Relaxed surfaces of FeTe2 (Pa-3)

Miller indices refer to the conventional cell with roughly a = 6.2 Å. A slab's termination, or an adsorbate's site, needn't be the most stable one. Unless it was free, the lattice is the bulk crystal's, which may come from another functional.

A (100) slab with O added as an adsorbate (8 Fe, 1 O and 16 Te atoms), relaxed in r2SCAN with the first 13 atoms held:
25
Lattice="6.2771 0 0 0 6.2771 0 0 0 26.8142" pbc="T T F"
Te 5.247 2.669 6.613
Te 3.943 6.177 6.61
Fe 3.519 3.969 7.709
Te 2.057 2.036 8.042
Te 1.028 5.172 8.019
Fe 6.104 3.085 8.959
Fe 3.197 6.209 9.086
Te 5.457 0.789 9.791
Te 3.999 3.999 10.02
Te 2.324 0.814 11.335
Te 0.782 3.944 11.256
Fe 6.249 0.021 12.13
Fe 3.11 3.118 12.184
Te 5.458 2.327 12.969
Te 3.931 5.475 13.039
Te 0.88 5.403 14.29
Te 2.298 2.33 14.568
Fe 0.031 3.206 15.245
Fe 3.011 0.024 15.34
Te 5.233 1.039 16.16
Te 4.128 4.197 16.245
Fe 0.4 5.461 16.614
Te 2.24 0.26 17.768
Te 0.455 3.32 17.788
O 2.116 2.243 18.073

A (100) slab with O added as an adsorbate (8 Fe, 1 O and 16 Te atoms), relaxed in r2SCAN with the first 13 atoms held:
25
Lattice="6.2771 0 0 0 6.2771 0 0 0 26.8142" pbc="T T F"
Te 5.247 2.669 6.613
Te 3.943 6.177 6.61
Fe 3.519 3.969 7.709
Te 2.057 2.036 8.042
Te 1.028 5.172 8.019
Fe 6.104 3.085 8.959
Fe 3.197 6.209 9.086
Te 5.457 0.789 9.791
Te 3.999 3.999 10.02
Te 2.324 0.814 11.335
Te 0.782 3.944 11.256
Fe 6.249 0.021 12.13
Fe 3.11 3.118 12.184
Te 5.447 2.327 12.975
Te 3.919 5.469 13.04
Te 0.842 5.41 14.34
Te 2.293 2.331 14.517
Fe 0.004 3.199 15.267
Fe 3.006 6.258 15.355
Te 5.234 1.053 16.194
Te 3.963 4.044 16.209
Fe 0.472 5.472 16.712
Te 2.233 0.554 17.72
Te 0.704 3.208 17.793
O 5.423 4.777 17.771

A (100) slab (8 Fe and 16 Te atoms), relaxed in r2SCAN with the first 13 atoms held:
24
Lattice="6.2771 0 0 0 6.2771 0 0 0 26.8142" pbc="T T F"
Te 5.247 2.669 6.613
Te 3.943 6.177 6.61
Fe 3.519 3.969 7.709
Te 2.057 2.036 8.042
Te 1.028 5.172 8.019
Fe 6.104 3.085 8.959
Fe 3.197 6.209 9.086
Te 5.457 0.789 9.791
Te 3.999 3.999 10.02
Te 2.324 0.814 11.335
Te 0.782 3.944 11.256
Fe 6.249 0.021 12.13
Fe 3.11 3.118 12.184
Te 5.462 2.324 12.977
Te 3.92 5.471 13.058
Te 0.86 5.417 14.294
Te 2.318 2.351 14.522
Fe 0.058 3.206 15.229
Fe 2.965 0.055 15.354
Te 5.193 1.104 16.266
Te 4.168 4.247 16.296
Fe 0.367 5.444 16.603
Te 2.099 0.466 17.7
Te 0.806 3.236 17.706
